Relaxed structures: Fm-3m Ca(100) on P63/mmc Re(0001)

5 cells of Ca(100) on 12 of Re(0001), with [001] along [11-20]; the film is strained by +2.9% and −0.9% in the plane and −1.3% along its normal. The learned potential PET-MAD placed the film on the substrate, for up to three pairs of terminations. DFT then relaxed up to 6 Å on each side of the interface, with the rest of the substrate held and the rest of the film rigid, and the same atoms of each slab alone.

The interface (Ca25Re72), relaxed in r2SCAN+rVV10:
97
Lattice="5.502 0 0 -2.751 14.2945 0 0 0 38.4" pbc="T T F"
Re 0 1.589 6.864
Re 2.751 1.589 6.864
Re 1.375 3.972 6.864
Re 4.126 3.972 6.864
Re 0 6.354 6.864
Re 2.751 6.354 6.864
Re -1.376 8.736 6.864
Re 1.375 8.736 6.864
Re 0 11.119 6.864
Re 2.751 11.119 6.864
Re -1.376 13.501 6.864
Re 1.375 13.501 6.864
Re 1.375 0.795 8.982
Re 4.127 0.795 8.982
Re 0 3.177 8.982
Re 2.751 3.177 8.982
Re 1.376 5.56 8.982
Re 4.127 5.56 8.982
Re 0 7.942 8.982
Re 2.751 7.942 8.982
Re -1.375 10.325 8.982
Re 1.375 10.325 8.982
Re 0 12.707 8.982
Re 2.751 12.707 8.982
Re 0 1.588 11.244
Re 2.751 1.588 11.244
Re 1.376 3.971 11.244
Re 4.126 3.971 11.244
Re 0 6.353 11.244
Re 2.751 6.353 11.244
Re -1.375 8.736 11.244
Re 1.376 8.736 11.244
Re 0 11.118 11.244
Re 2.751 11.118 11.244
Re -1.375 13.5 11.244
Re 1.376 13.5 11.244
Re 1.373 0.801 13.399
Re 4.123 0.795 13.389
Re -0.005 3.18 13.398
Re 2.746 3.178 13.397
Re 1.371 5.559 13.394
Re 4.124 5.559 13.399
Re -0.002 7.941 13.388
Re 2.746 7.943 13.398
Re -1.377 10.328 13.396
Re 1.371 10.324 13.383
Re -0.003 12.708 13.385
Re 2.745 12.713 13.396
Re -0.016 1.595 15.713
Re 2.746 1.604 15.733
Re 1.365 3.981 15.727
Re 4.123 3.979 15.73
Re 0.004 6.365 15.733
Re 2.73 6.354 15.717
Re -1.368 8.731 15.697
Re 1.352 8.748 15.73
Re 0.009 11.134 15.722
Re 2.724 11.115 15.688
Re -1.37 13.502 15.693
Re 1.356 13.52 15.73
Re -1.401 10.348 17.737
Re 1.356 0.75 17.779
Re 0.001 3.134 17.823
Re 2.755 3.212 17.831
Re 4.103 5.61 17.795
Re 2.764 7.988 17.765
Re 2.761 12.694 17.75
Re 4.12 0.815 17.859
Re 1.369 5.535 17.858
Re -0.018 7.948 17.872
Re 1.382 10.338 17.877
Re -0.019 12.717 17.865
Ca 2.026 1.668 20.466
Ca -0.715 4.479 20.461
Ca 1.982 7.286 20.458
Ca -0.685 10.153 20.467
Ca 1.982 13.075 20.476
Ca 4.766 1.62 23.344
Ca -0.734 7.33 23.349
Ca 2.02 10.187 23.342
Ca -0.733 13.05 23.34
Ca 2.021 4.476 23.351
Ca 2.018 1.615 26.073
Ca -0.733 4.474 26.073
Ca 2.018 7.332 26.073
Ca -0.733 10.191 26.073
Ca 2.018 13.05 26.073
Ca 4.77 1.612 28.794
Ca 2.019 4.471 28.794
Ca -0.732 7.33 28.794
Ca 2.019 10.189 28.794
Ca -0.732 13.047 28.794
Ca 2.023 1.611 31.437
Ca -0.727 4.469 31.437
Ca 2.023 7.328 31.437
Ca -0.727 10.187 31.437
Ca 2.023 13.046 31.437

The strained slab of Fm-3m Ca(100) alone (Ca25), relaxed in r2SCAN+rVV10:
25
Lattice="5.502 0 0 -2.751 14.2945 0 0 0 24" pbc="T T F"
Ca 2.015 1.612 6.649
Ca -0.736 4.475 6.64
Ca 2.014 7.33 6.642
Ca -0.736 10.182 6.639
Ca 2.015 13.043 6.639
Ca 4.765 1.613 9.286
Ca 2.011 4.471 9.286
Ca -0.738 7.329 9.289
Ca 2.01 10.189 9.286
Ca -0.739 13.046 9.285
Ca 2.011 1.615 11.997
Ca -0.74 4.474 11.997
Ca 2.011 7.333 11.997
Ca -0.74 10.192 11.997
Ca 2.011 13.051 11.997
Ca 4.763 1.612 14.718
Ca 2.012 4.471 14.718
Ca -0.739 7.33 14.718
Ca 2.012 10.189 14.718
Ca -0.739 13.048 14.718
Ca 2.017 1.611 17.361
Ca -0.734 4.47 17.361
Ca 2.017 7.329 17.361
Ca -0.734 10.188 17.361
Ca 2.017 13.046 17.361
